Relaxed structures from a DFT study of interstitial Na in GeSi3 (P-4m2)

They can include metastable forms and reference structures, such as a clean host or a free molecule. Learned potentials proposed many of the starting structures, and made any amorphous part.

A periodic cell (Ge12NaSi36, charge +1), relaxed in r2SCAN:
49
Lattice="-3.8855 -7.7711 -5.4926 3.8855 -7.7711 5.4926 -7.7711 3.8855 5.4926" pbc="T T T"
Si -1.94 -9.707 -2.741
Si -5.918 -5.832 -2.678
Si -1.946 -5.826 -2.692
Si -1.958 -11.656 -1.42
Si -5.83 -7.792 -1.386
Si -1.937 -7.781 -1.391
Si -5.817 -3.867 -1.395
Si -1.933 -3.871 -1.395
Ge -0.04 -11.627 0.002
Ge -7.764 -7.774 0.019
Ge -3.882 -7.77 0.004
Ge 0 -7.769 0.013
Ge -7.748 -3.904 0.006
Ge -3.872 -3.878 0.003
Ge 0.002 -3.887 0.014
Ge -0.035 -0.033 0.003
Si -3.877 -9.716 1.387
Si -0.007 -9.705 1.409
Si -7.78 -5.833 1.4
Si -3.858 -5.823 1.384
Si 0.002 -5.829 1.403
Si 0.007 -1.955 1.411
Si -3.857 -1.943 1.398
Si -0.118 -13.602 1.489
Si -7.661 -1.937 1.495
Si -5.833 -9.713 2.693
Si -1.95 -9.71 2.748
Si 1.938 -9.719 2.744
Si -1.934 -5.824 2.748
Si 1.938 -5.83 2.749
Si -5.816 -5.744 2.688
Si -5.739 -1.941 2.812
Si -1.93 -1.945 2.753
Si -5.833 -11.762 3.997
Si -5.834 -7.665 3.996
Si -1.927 -7.768 4.074
Si 1.932 -7.778 4.07
Si -5.821 -3.885 4.117
Si -1.941 -3.887 4.083
Si -5.82 0 4.117
Na -5.831 -9.713 5.49
Ge 0.006 -7.783 5.486
Ge -3.855 -7.747 5.484
Ge -3.871 -3.887 5.498
Ge -0.004 -3.882 5.487
Si -3.907 -5.826 6.882
Si -0.006 -5.836 6.861
Si -3.906 -1.949 6.887
Si -1.95 -5.91 8.18

A periodic cell (Ge12NaSi36, charge +1), relaxed in r2SCAN:
49
Lattice="-3.8855 -7.7711 -5.4926 3.8855 -7.7711 5.4926 -7.7711 3.8855 5.4926" pbc="T T T"
Si -5.837 -5.849 -2.757
Si -1.936 -9.818 -2.656
Si -1.939 -5.729 -2.658
Si -5.726 -3.883 -1.48
Si -5.819 -7.776 -1.406
Si -1.953 -11.74 -1.349
Si -1.936 -7.773 -1.35
Si -1.931 -3.808 -1.349
Ge -7.631 -3.885 -0.09
Ge -3.894 -7.774 0.018
Ge -3.875 -3.882 0.035
Na -9.703 -3.889 1.347
Si -0.022 -13.584 1.397
Si -3.888 -9.72 1.4
Si -0.005 -9.712 1.381
Si -7.731 -5.861 1.402
Si -3.88 -5.836 1.41
Si -0.012 -5.828 1.397
Si -0.027 -1.969 1.413
Si -7.735 -1.914 1.404
Si -3.888 -1.935 1.41
Si -5.831 -9.708 2.736
Si -1.938 -9.693 2.725
Si -5.811 -5.831 2.762
Si -1.942 -5.828 2.751
Si -5.815 -1.937 2.764
Si -1.955 -1.947 2.76
Si -5.824 -11.662 4.037
Si 1.844 -7.775 4.014
Si -5.827 -7.78 4.084
Si -1.955 -7.769 4.081
Si -5.82 -3.885 4.084
Si -1.95 -3.891 4.086
Si -5.818 0.005 4.09
Ge 3.757 -7.78 5.398
Ge -7.76 -7.77 5.495
Ge -3.891 -7.764 5.488
Ge -0.03 -7.775 5.5
Ge -7.745 -3.88 5.501
Ge -3.886 -3.887 5.494
Ge -0.027 -3.892 5.51
Ge -7.745 -0.004 5.505
Ge -3.876 -0.012 5.489
Si -3.886 -5.829 6.882
Si -0.011 -5.836 6.891
Si -3.882 -1.949 6.884
Si -5.836 -5.832 8.207
Si -1.949 -5.844 8.228
Si -5.834 -1.943 8.208

A periodic cell (Ge24NaSi72, charge +1), relaxed in r2SCAN:
97
Lattice="7.7711 0 -10.9852 3.8855 11.6566 -5.4926 7.7711 3.8855 10.9852" pbc="T T T"
Si 9.714 7.795 -12.387
Si 9.702 11.645 -12.371
Si 13.593 11.644 -12.37
Ge 11.655 7.774 -10.987
Ge 11.648 11.653 -10.975
Si 7.767 5.844 -9.57
Si 11.659 5.842 -9.573
Si 7.783 9.701 -9.6
Si 11.656 9.709 -9.581
Si 15.531 13.597 -9.588
Si 7.653 1.942 -9.498
Si 9.709 1.944 -8.184
Si 9.714 5.832 -8.237
Si 9.714 9.708 -8.243
Si 13.597 9.715 -8.24
Si 5.826 11.546 -6.981
Si 5.818 3.898 -6.877
Si 9.713 3.901 -6.879
Si 5.828 7.747 -6.895
Si 9.708 7.773 -6.894
Si 13.594 7.778 -6.894
Si 9.727 11.651 -6.906
Si 13.598 11.659 -6.902
Ge 7.766 3.885 -5.486
Ge 11.658 3.89 -5.483
Ge 7.768 7.767 -5.492
Ge 11.651 7.773 -5.495
Ge 7.805 11.623 -5.49
Ge 11.66 11.657 -5.497
Ge 15.539 11.672 -5.506
Ge 19.389 15.503 -5.492
Si 3.898 1.943 -4.106
Si 7.768 1.942 -4.091
Si 3.9 5.841 -4.105
Si 7.774 5.827 -4.089
Si 11.653 5.834 -4.091
Si 3.883 9.695 -4.077
Si 7.773 9.697 -4.079
Si 11.646 9.715 -4.098
Si 15.519 9.73 -4.113
Si 11.683 13.599 -4.097
Si 15.541 13.605 -4.096
Si 5.832 5.837 -2.751
Si 13.588 9.715 -2.758
Si 17.479 9.799 -2.811
Si 5.827 1.942 -2.748
Si 9.707 1.942 -2.749
Si 9.714 5.828 -2.745
Si 13.592 5.83 -2.747
Si 5.828 9.715 -2.743
Si 9.715 9.707 -2.743
Si 9.799 13.601 -2.685
Si 13.611 13.599 -2.744
Si 17.476 13.61 -2.75
Si 1.938 4.001 -1.487
Si 5.846 3.891 -1.418
Si 9.709 3.884 -1.409
Si 13.581 3.883 -1.415
Si 5.823 7.772 -1.404
Si 9.705 7.767 -1.402
Si 13.576 7.775 -1.414
Si 9.717 11.637 -1.388
Si 13.598 11.651 -1.413
Na 1.94 1.945 0.001
Ge 3.923 3.922 -0.004
Ge 7.775 3.887 -0.001
Ge 11.647 3.888 -0.005
Ge 7.763 7.772 -0.002
Ge 11.644 7.765 -0.002
Ge 15.499 7.809 0
Ge 11.662 11.634 -0.004
Ge 7.769 11.651 0.006
Ge 15.539 11.651 -0.013
Ge 15.527 15.535 0.001
Si 7.758 5.828 1.397
Si 11.617 5.825 1.398
Si 7.767 9.708 1.403
Si 11.648 9.701 1.404
Si 11.631 13.581 1.382
Si 3.996 1.946 1.491
Si 9.707 9.713 2.745
Si 13.589 9.703 2.743
Si 13.593 13.517 2.682
Si 9.701 13.597 2.739
Si 5.828 5.838 2.751
Si 9.689 5.832 2.752
Si 13.506 5.829 2.803
Si 5.833 3.906 4.107
Si 9.706 3.886 4.086
Si 9.704 7.776 4.089
Si 9.711 11.657 4.08
Ge 7.775 3.885 5.5
Ge 7.764 7.778 5.49
Ge 11.642 7.78 5.495
Ge 11.653 11.662 5.479
Si 7.754 5.833 6.884
Si 9.713 5.831 8.186

A periodic cell (Ge12NaSi36, charge +1), relaxed in r2SCAN:
49
Lattice="-3.8855 -7.7711 -5.4926 3.8855 -7.7711 5.4926 -7.7711 3.8855 5.4926" pbc="T T T"
Na -3.892 -7.77 -2.745
Si -5.866 -5.8 -2.748
Si -1.951 -11.66 -1.414
Si -5.836 -3.878 -1.402
Si -1.967 -3.886 -1.424
Si -5.965 -7.773 -1.319
Si -1.815 -7.765 -1.314
Ge -3.881 -11.651 0.001
Ge -3.889 -7.77 0.049
Ge -7.779 -3.88 -0.001
Ge -3.891 -3.891 -0.006
Si -0.008 -13.48 1.306
Si -0.003 -2.062 1.307
Si -3.881 -9.725 1.41
Si 0.005 -9.718 1.431
Si -7.76 -5.807 1.41
Si -3.875 -5.814 1.407
Si 0.01 -5.829 1.43
Si -3.894 -1.953 1.384
Si -7.758 -1.941 1.389
Si -5.823 -9.713 2.747
Si -9.692 -5.844 2.747
Si -5.813 -5.823 2.743
Si -5.822 -1.956 2.736
Si -1.974 -1.972 2.745
Si -9.689 -1.923 2.734
Si -1.946 -9.712 2.756
Si -1.94 -5.831 2.754
Si 1.95 -5.834 2.762
Si -5.832 -0.007 4.049
Si -5.82 -11.659 4.07
Si -5.794 -7.766 4.065
Si -1.937 -7.772 4.086
Si 1.921 -7.78 4.078
Si -5.794 -3.888 4.08
Si -1.932 -3.896 4.089
Ge -7.756 -7.679 5.423
Ge -7.78 -0.093 5.425
Ge -3.873 -7.77 5.493
Ge -0.004 -7.777 5.496
Ge -3.867 -3.891 5.496
Ge -7.666 -3.888 5.564
Ge -3.988 -0.006 5.569
Si -3.885 -5.832 6.887
Si -0.015 -5.829 6.877
Si -3.887 -1.97 6.913
Si -5.816 -5.832 8.239
Si -1.946 -5.825 8.228
Ge -3.892 -3.886 10.933

A periodic cell (Ge12NaSi36, charge +1), relaxed in HSE06:
49
Lattice="-3.8855 -7.7711 -5.4926 3.8855 -7.7711 5.4926 -7.7711 3.8855 5.4926" pbc="T T T"
Si -1.939 -9.708 -2.742
Si -5.906 -5.833 -2.688
Si -1.944 -5.824 -2.687
Si -1.961 -11.657 -1.418
Si -5.833 -7.789 -1.385
Si -1.94 -7.782 -1.387
Si -5.815 -3.872 -1.397
Si -1.935 -3.868 -1.389
Ge -0.043 -11.621 0.002
Ge -7.766 -7.775 0.017
Ge -3.885 -7.767 0.005
Ge 0 -7.766 0.01
Ge -7.741 -3.91 0.006
Ge -3.874 -3.879 0.004
Ge 0.004 -3.889 0.011
Ge -0.04 -0.038 0.003
Si -3.876 -9.716 1.383
Si -0.006 -9.7 1.406
Si -7.775 -5.836 1.4
Si -3.863 -5.822 1.385
Si 0.003 -5.829 1.401
Si 0.006 -1.958 1.41
Si -3.858 -1.942 1.397
Si -0.108 -13.601 1.479
Si -7.667 -1.937 1.484
Si -5.834 -9.714 2.689
Si -1.949 -9.71 2.747
Si 1.939 -9.719 2.743
Si -5.816 -5.754 2.697
Si -1.936 -5.823 2.746
Si 1.939 -5.832 2.748
Si -5.748 -1.941 2.805
Si -1.932 -1.945 2.753
Si -5.831 -11.755 4.008
Si -5.832 -7.672 4.005
Si -1.926 -7.767 4.076
Si 1.929 -7.779 4.074
Si -5.821 -3.883 4.113
Si -1.943 -3.887 4.086
Si -5.819 -0.002 4.115
Na -5.831 -9.712 5.492
Ge 0.004 -7.781 5.488
Ge -3.852 -7.74 5.485
Ge -3.875 -3.889 5.495
Ge -0.006 -3.885 5.489
Si -3.902 -5.823 6.884
Si -0.007 -5.836 6.866
Si -3.906 -1.951 6.881
Si -1.949 -5.901 8.19

A periodic cell (Ge12NaSi36, net moment 1 μB), relaxed in HSE06:
49
Lattice="-3.8855 -7.7711 -5.4926 3.8855 -7.7711 5.4926 -7.7711 3.8855 5.4926" pbc="T T T"
Si -5.908 -5.832 -2.687
Si -1.943 -5.818 -2.689
Si -1.947 -11.657 -1.42
Si -5.847 -7.789 -1.392
Si -1.949 -7.779 -1.398
Si -5.803 -3.874 -1.401
Si -1.926 -3.867 -1.398
Ge -3.875 -11.656 0
Ge -0.034 -11.625 0.014
Ge -7.773 -7.775 0.023
Ge -3.893 -7.768 0.003
Ge -0.002 -7.767 0.011
Ge -7.731 -3.906 0.009
Ge -3.859 -3.88 0.01
Ge 0.008 -3.887 0.017
Ge -0.035 -0.038 0.01
Si -3.877 -9.711 1.387
Si -0.01 -9.702 1.413
Si -7.778 -5.839 1.404
Si -3.867 -5.826 1.39
Si 0.003 -5.826 1.404
Si 0.002 -1.959 1.419
Si -3.864 -1.939 1.4
Si -0.114 -13.6 1.493
Si -7.675 -1.923 1.49
Si -5.828 -9.716 2.682
Si -1.949 -9.714 2.747
Si 1.94 -9.721 2.742
Si -5.814 -5.753 2.695
Si -1.934 -5.817 2.743
Si 1.943 -5.828 2.749
Si -9.708 -5.826 2.751
Si -5.749 -1.941 2.803
Si -1.933 -1.948 2.752
Si -5.827 -11.752 3.992
Si -5.837 -7.678 3.986
Si -1.941 -7.766 4.064
Si 1.924 -7.78 4.072
Si -5.817 -3.884 4.113
Si -1.931 -3.886 4.082
Si -5.823 -0.003 4.107
Na -5.839 -9.713 5.491
Ge -0.005 -7.781 5.485
Ge -3.861 -7.74 5.481
Ge -3.862 -3.892 5.503
Si -3.907 -5.832 6.891
Si -0.011 -5.841 6.87
Si -3.908 -1.947 6.886
Si -1.949 -5.902 8.187

A periodic cell (Ge12NaSi36, charge +1), relaxed in DD-RSH-CAM:
49
Lattice="-3.8855 -7.7711 -5.4926 3.8855 -7.7711 5.4926 -7.7711 3.8855 5.4926" pbc="T T T"
Si -1.939 -9.707 -2.742
Si -5.907 -5.834 -2.687
Si -1.944 -5.824 -2.69
Si -1.961 -11.657 -1.423
Si -5.832 -7.789 -1.391
Si -1.94 -7.78 -1.394
Si -5.815 -3.871 -1.403
Si -1.934 -3.869 -1.396
Ge -0.043 -11.621 0.002
Ge -7.765 -7.776 0.018
Ge -3.884 -7.768 0.005
Ge 0 -7.766 0.01
Ge -7.741 -3.91 0.007
Ge -3.874 -3.88 0.004
Ge 0.004 -3.889 0.012
Ge -0.039 -0.038 0.003
Si -3.877 -9.715 1.389
Si -0.006 -9.7 1.411
Si -7.776 -5.836 1.405
Si -3.862 -5.823 1.39
Si 0.003 -5.829 1.406
Si 0.007 -1.958 1.414
Si -3.859 -1.942 1.401
Si -0.109 -13.601 1.482
Si -7.667 -1.937 1.488
Si -5.834 -9.714 2.692
Si -1.949 -9.71 2.747
Si 1.938 -9.719 2.743
Si -5.816 -5.753 2.697
Si -1.935 -5.823 2.747
Si 1.939 -5.832 2.749
Si -5.747 -1.941 2.806
Si -1.932 -1.945 2.753
Si -5.831 -11.754 4.004
Si -5.832 -7.672 4.002
Si -1.926 -7.767 4.071
Si 1.929 -7.779 4.068
Si -5.822 -3.884 4.109
Si -1.942 -3.887 4.08
Si -5.819 -0.001 4.11
Na -5.831 -9.712 5.492
Ge 0.005 -7.781 5.488
Ge -3.852 -7.741 5.486
Ge -3.874 -3.889 5.496
Ge -0.006 -3.884 5.488
Si -3.902 -5.823 6.889
Si -0.007 -5.835 6.87
Si -3.906 -1.951 6.888
Si -1.949 -5.901 8.189

A periodic cell (Ge12NaSi36, net moment 1 μB), relaxed in DD-RSH-CAM:
49
Lattice="-3.8855 -7.7711 -5.4926 3.8855 -7.7711 5.4926 -7.7711 3.8855 5.4926" pbc="T T T"
Si -5.912 -5.828 -2.682
Si -1.943 -5.816 -2.69
Si -1.947 -11.657 -1.424
Si -5.854 -7.79 -1.399
Si -1.953 -7.778 -1.401
Si -5.795 -3.872 -1.4
Si -1.92 -3.868 -1.401
Ge -3.872 -11.655 0.006
Ge -0.035 -11.62 0.01
Ge -3.902 -7.77 0
Ge -0.003 -7.766 0.007
Ge -7.727 -3.908 0.012
Ge -3.852 -3.877 0.013
Ge 0.009 -3.889 0.018
Ge -0.038 -0.042 0.003
Si -3.876 -9.708 1.391
Si -0.004 -9.7 1.411
Si -7.776 -5.845 1.4
Si -3.87 -5.829 1.388
Si 0.002 -5.827 1.407
Si 0.008 -1.962 1.417
Si -3.86 -1.936 1.402
Si -0.115 -13.598 1.483
Si -7.667 -1.918 1.487
Si -5.83 -9.718 2.697
Si 1.94 -9.723 2.747
Si -5.82 -5.75 2.702
Si -1.939 -5.814 2.746
Si -1.945 -9.716 2.751
Si -9.706 -5.827 2.755
Si 1.941 -5.825 2.754
Si -1.93 -1.953 2.756
Si -5.746 -1.943 2.811
Si -5.821 -11.759 3.995
Si -5.838 -7.674 3.985
Si -1.949 -7.765 4.057
Si 1.919 -7.778 4.067
Si -5.811 -3.885 4.113
Si -1.922 -3.888 4.082
Si -5.828 -0.003 4.099
Na -5.836 -9.714 5.492
Ge -0.015 -7.784 5.481
Ge -3.867 -7.738 5.482
Ge -3.856 -3.888 5.505
Ge -3.897 -0.007 5.51
Si -3.907 -5.833 6.888
Si -0.012 -5.844 6.869
Si -3.904 -1.943 6.889
Si -1.953 -5.903 8.191
